Relaxed structures from a DFT study of Nb5P3 (Pnma)

They can include metastable forms and reference structures, such as a clean host or a free molecule. Learned potentials proposed many of the starting structures, and made any amorphous part.

A crystal (40 Nb and 24 P atoms), relaxed in rev-vdW-DF2:
64
Lattice="25.4632 0 0 0 3.4342 0 0 0 11.5158" pbc="T T T"
P 5.604 0.859 0.009
Nb 17.237 2.576 0.47
P 1.96 0.859 0.593
Nb 3.865 2.576 0.651
Nb 10.154 2.576 0.781
P 14.586 2.576 0.936
Nb 24.559 0.859 0.976
Nb 12.716 0.859 1.248
Nb 6.989 2.576 1.389
Nb 19.349 0.859 1.788
Nb 21.961 2.576 1.799
P 8.71 0.859 2.165
Nb 1.162 2.576 2.235
Nb 15.898 0.859 2.433
P 5.019 2.576 2.833
P 11.484 2.576 2.87
P 17.75 2.576 2.925
P 24.216 2.576 2.888
Nb 3.167 0.859 3.325
Nb 13.894 2.576 3.523
P 21.442 0.859 3.593
Nb 6.618 0.859 3.969
Nb 9.229 2.576 3.959
Nb 19.721 2.576 4.369
Nb 25.447 0.859 4.51
Nb 11.827 0.859 4.782
P 1.854 2.576 4.822
Nb 22.886 2.576 4.977
Nb 16.596 2.576 5.107
P 14.692 0.859 5.165
Nb 4.505 2.576 5.288
P 18.336 0.859 5.749
P 7.127 2.576 5.767
Nb 20.958 0.859 6.228
Nb 8.867 0.859 6.409
P 10.771 2.576 6.351
Nb 2.578 0.859 6.539
P 23.609 0.859 6.694
Nb 13.636 2.576 6.734
Nb 0.016 2.576 7.006
Nb 5.742 0.859 7.147
Nb 18.845 2.576 7.546
Nb 16.234 0.859 7.557
P 4.021 2.576 7.923
Nb 11.57 0.859 7.993
Nb 22.297 2.576 8.191
P 1.248 0.859 8.628
P 7.713 0.859 8.59
P 13.979 0.859 8.646
P 20.445 0.859 8.683
Nb 9.565 2.576 9.083
Nb 24.301 0.859 9.281
P 16.753 2.576 9.351
Nb 3.502 0.859 9.717
Nb 6.114 2.576 9.727
Nb 18.474 0.859 10.127
Nb 12.748 2.576 10.268
Nb 0.905 2.576 10.54
P 10.877 0.859 10.58
Nb 15.309 0.859 10.735
Nb 21.598 0.859 10.865
P 23.503 2.576 10.923
Nb 8.226 0.859 11.046
P 19.859 2.576 11.506
